Relaxed structures: V(110) on LaOBr(001) (matlockite structure)

The metal film is strained to fit the substrate, and the learned potential PET-MAD placed it. DFT then relaxed the substrate's upper half and the film's two nearest planes, with the rest of the film rigid.

The interface (12 Br, 12 La, 12 O and 32 V atoms), relaxed in r2SCAN+rVV10:
68
Lattice="4.1434 4.1434 0 -8.2869 4.1434 0 0 0 32.5303" pbc="T T F"
Br -6.217 4.141 5.5
Br -2.073 4.141 5.5
Br 2.07 4.141 5.5
La -0.002 2.07 7.087
La -4.145 6.213 7.087
La -0.002 6.213 7.087
O -2.074 2.07 8.278
O 2.07 2.07 8.278
O -4.146 4.142 8.278
O -0.002 4.142 8.278
O 4.141 4.142 8.278
O -2.074 6.213 8.278
La -6.217 4.142 9.472
La -2.074 4.142 9.472
La 2.07 4.142 9.472
Br -4.143 2.072 10.97
Br 0 2.072 10.97
Br -4.143 6.215 10.97
Br 2.093 4.147 13.098
Br -6.202 4.155 13.099
Br -2.062 4.153 13.087
La -4.127 2.081 14.591
La 0.032 2.08 14.588
La -4.124 6.236 14.594
O -2.03 2.084 15.772
O 0.019 4.136 15.769
O -8.254 4.162 15.848
O -4.124 4.176 15.793
O -2.072 6.228 15.787
O -6.184 6.229 15.851
La -2.055 4.145 16.978
La -6.179 4.155 17.016
La 2.096 4.167 17.002
Br 0.027 6.171 18.219
Br -0.019 2.206 18.604
Br -4.056 6.271 18.641
V -1.586 1.727 20.739
V -4.177 2.345 20.722
V 0.571 3.861 20.726
V 1.081 1.201 20.795
V 3.064 3.353 20.779
V -4.699 4.826 20.758
V -2.559 6.994 20.76
V -2.097 4.352 21.019
V -0.002 0.218 22.741
V 2.073 2.288 22.743
V -0.516 2.808 22.711
V -3.629 5.921 22.745
V -3.119 3.325 22.79
V -5.697 3.84 22.793
V 1.543 4.886 22.764
V -1.031 5.418 22.778
V 1.039 1.259 24.814
V -1.551 1.777 24.814
V -4.14 2.295 24.814
V 3.111 3.331 24.814
V 0.521 3.849 24.814
V -2.069 4.367 24.814
V -4.658 4.885 24.814
V -2.587 6.956 24.814
V 0.003 0.223 26.918
V 2.075 2.295 26.918
V -0.515 2.813 26.918
V -3.104 3.331 26.918
V -5.694 3.849 26.918
V 1.557 4.885 26.918
V -1.033 5.402 26.918
V -3.623 5.92 26.918

The substrate's slab alone (12 Br, 12 La and 12 O atoms), relaxed in r2SCAN+rVV10:
36
Lattice="4.1434 4.1434 0 -8.2869 4.1434 0 0 0 32.5303" pbc="T T F"
Br -6.217 4.141 5.5
Br -2.073 4.141 5.5
Br 2.07 4.141 5.5
La -0.002 2.07 7.087
La -4.145 6.213 7.087
La -0.002 6.213 7.087
O -2.074 2.07 8.278
O 2.07 2.07 8.278
O -4.146 4.142 8.278
O -0.002 4.142 8.278
O 4.141 4.142 8.278
O -2.074 6.213 8.278
La -6.217 4.142 9.472
La -2.074 4.142 9.472
La 2.07 4.142 9.472
Br -4.143 2.072 10.97
Br 0 2.072 10.97
Br -4.143 6.215 10.97
Br -6.215 4.143 13.006
Br -2.072 4.143 13.006
Br 2.072 4.143 13.006
La -0.002 2.07 14.503
La -4.145 6.213 14.503
La -0.002 6.213 14.503
O -2.074 2.07 15.696
O 2.069 2.07 15.696
O -4.146 4.141 15.696
O -0.003 4.141 15.696
O 4.141 4.141 15.696
O -2.074 6.213 15.696
La -6.218 4.141 16.887
La -2.074 4.141 16.887
La 2.069 4.141 16.887
Br -0.002 2.07 18.474
Br -4.146 6.213 18.474
Br -0.002 6.213 18.474

The strained film alone (32 V atoms), relaxed in r2SCAN+rVV10:
32
Lattice="4.1434 4.1434 0 -8.2869 4.1434 0 0 0 32.5303" pbc="T T F"
V 1.065 1.273 20.996
V -1.524 1.791 20.996
V -4.114 2.309 20.996
V 3.137 3.345 20.996
V 0.548 3.862 20.996
V -2.042 4.38 20.996
V -4.632 4.898 20.996
V -2.56 6.97 20.996
V 0.03 0.238 22.919
V 2.102 2.309 22.919
V -0.488 2.827 22.919
V -3.077 3.345 22.919
V -5.667 3.863 22.919
V 1.584 4.899 22.919
V -1.006 5.417 22.92
V -3.595 5.935 22.919
V 1.069 1.274 24.969
V -1.521 1.792 24.969
V -4.111 2.31 24.969
V 3.14 3.346 24.969
V 0.551 3.864 24.969
V -2.039 4.382 24.969
V -4.629 4.9 24.969
V -2.557 6.971 24.969
V 0.033 0.238 27.074
V 2.104 2.31 27.074
V -0.485 2.828 27.074
V -3.075 3.346 27.074
V -5.664 3.864 27.074
V 1.587 4.9 27.074
V -1.003 5.418 27.074
V -3.593 5.936 27.074
